Crystal record: LiO8 (F222)

This crystal was built from NaO8 (C2; itself a constructed crystal) by replacing Na by Li.

Our DFT code relaxed the cell in PBEsol, with our DFT code's soft PAW datasets, plane waves to 420 eV, Gaussian smearing of 0.1 eV. A copy was also relaxed with the hybrid HSE06 (our DFT code), the machine-learned potential SevenNet-l3i5 and r2SCAN (our DFT code).

Computing times, on virtual CPUs of a shared AMD EPYC server
Method | k-points | One run
PBEsol (our DFT code) | 7×7×7 | 23 s on 1 CPU
r2SCAN (our DFT code) | 7×7×7 | 24 s on 1 CPU
r2SCAN (VASP) | 7×7×7 | not given
MS0 (VASP) | 7×7×7 | not given
HSE06 (our DFT code) | 7×7×7 | 63 s on 4 CPUs
HSEsol (our DFT code) | 7×7×7 | 1.9 min on 2 CPUs
HSE06 (VASP) | 6×6×6 | not given
HSEsol (VASP) | 6×6×6 | not given
SevenNet-l3i5 | n/a | under 1 s on 1 CPU
One run is the wall time to compute the 9-atom cell from scratch, at fixed geometry with those k-points, plus any analysis of its bands, orbitals and charges, which differs between methods. HSE06 (VASP) takes its exact exchange from every second k-point along each axis. HSEsol (VASP) takes its exact exchange from every second k-point along each axis.

The cell's proportions changed by 24% as it relaxed. PBEsol: This metal's phonons change too much with the k-mesh or smearing to give. HSE06 tends to make a metal's bands too wide and its moments too large, so a GGA is often nearer to measurement. The density of states is a broadened average over interpolated bands, and can be 20% or more from the value at the Fermi level itself.

The crystal is orthorhombic, F222 (No. 22), with a = 6.073 Å, b = 7.569 Å, c = 7.974 Å. Its sites are O 16k (0.015, 0.247, 0.173), 16k (0.255, 0.049, 0.673); Li 4b (0, 0, 1/2).

Property | PBEsol | HSE06 | SevenNet-l3i5 | r2SCAN
Formation energy (eV/atom) | −0.373 | 0.123 | −0.277 | −0.196
Volume per atom (Å³) | 10.18 | 10.59 | 9.90 | 10.09
Density of states at E_F (states/eV per atom) | 0.29 | 0.18 | n/a | 0.29

It has no band gap in PBEsol, and the states at the Fermi level are mainly O p. It has none in HSE06 or HSEsol either. Local-orbital vdW-DF-cx in the program SIESTA disagrees on the formation energy, giving −0.649 eV/atom. LDA in the program GPAW disagrees on the formation energy, giving −0.625 eV/atom.

At 0 K, PBEsol finds almost no stiffness against one strain, though local-orbital PBEsol in the program CP2K finds no imaginary vibration at the zone centre.